Relaxed structures: Hf2SiP3

In Hf2SiP3, every Hf atom was replaced by Zr or Ta. Each began in the structure of Hf2SiP3, and the atoms and the lattice relaxed within its symmetry.

Hf2SiP3 (P-4m2), relaxed in r2SCAN (our DFT code):
{"group": "P-4m2", "cell": {"a": 3.505, "c": 8.012}, "sites": [["Hf", "2g", 0, 0.5, 0.2695], ["P", "1b", 0.5, 0.5, 0], ["P", "2g", 0, 0.5, 0.6122], ["Si", "1a", 0, 0, 0]]}

Hf2SiP3 (P-4m2), relaxed in rev-vdW-DF2 (CP2K):
{"group": "P-4m2", "cell": {"a": 3.518, "c": 7.981}, "sites": [["Hf", "2g", 0, 0.5, 0.2698], ["P", "1b", 0.5, 0.5, 0], ["P", "2g", 0, 0.5, 0.6132], ["Si", "1a", 0, 0, 0]]}

Zr2SiP3 (P-4m2), relaxed in r2SCAN (our DFT code):
{"group": "P-4m2", "cell": {"a": 3.535, "c": 8.108}, "sites": [["P", "1b", 0.5, 0.5, 0], ["P", "2g", 0, 0.5, 0.6124], ["Si", "1a", 0, 0, 0], ["Zr", "2g", 0, 0.5, 0.2693]]}

Zr2SiP3 (P-4m2), relaxed in rev-vdW-DF2 (CP2K):
{"group": "P-4m2", "cell": {"a": 3.543, "c": 8.073}, "sites": [["P", "1b", 0.5, 0.5, 0], ["P", "2g", 0, 0.5, 0.6132], ["Si", "1a", 0, 0, 0], ["Zr", "2g", 0, 0.5, 0.269]]}

Ta2SiP3 (P-4m2), relaxed in r2SCAN (our DFT code):
{"group": "P-4m2", "cell": {"a": 3.439, "c": 7.603}, "sites": [["P", "1b", 0.5, 0.5, 0], ["P", "2g", 0, 0.5, 0.6097], ["Si", "1a", 0, 0, 0], ["Ta", "2g", 0, 0.5, 0.2605]]}

Ta2SiP3 (P-4m2), relaxed in rev-vdW-DF2 (CP2K):
{"group": "P-4m2", "cell": {"a": 3.453, "c": 7.617}, "sites": [["P", "1b", 0.5, 0.5, 0], ["P", "2g", 0, 0.5, 0.6102], ["Si", "1a", 0, 0, 0], ["Ta", "2g", 0, 0.5, 0.2611]]}

Ta2SiP3 (P-4m2), held on the lattice of Hf2SiP3, relaxed in PBEsol (our DFT code):
{"group": "P-4m2", "cell": {"a": 3.472, "c": 7.941}, "sites": [["P", "1b", 0.5, 0.5, 0], ["P", "2g", 0, 0.5, 0.6091], ["Si", "1a", 0, 0, 0], ["Ta", "2g", 0, 0.5, 0.259]]}

Ta2SiP3 (P-4m2), held on the lattice of Hf2SiP3, relaxed in r2SCAN (our DFT code):
{"group": "P-4m2", "cell": {"a": 3.505, "c": 8.011}, "sites": [["P", "1b", 0.5, 0.5, 0], ["P", "2g", 0, 0.5, 0.6123], ["Si", "1a", 0, 0, 0], ["Ta", "2g", 0, 0.5, 0.2579]]}

Ta2SiP3 (P-4m2), held on the lattice of Hf2SiP3, relaxed in rev-vdW-DF2 (CP2K):
{"group": "P-4m2", "cell": {"a": 3.518, "c": 7.981}, "sites": [["P", "1b", 0.5, 0.5, 0], ["P", "2g", 0, 0.5, 0.6116], ["Si", "1a", 0, 0, 0], ["Ta", "2g", 0, 0.5, 0.2596]]}
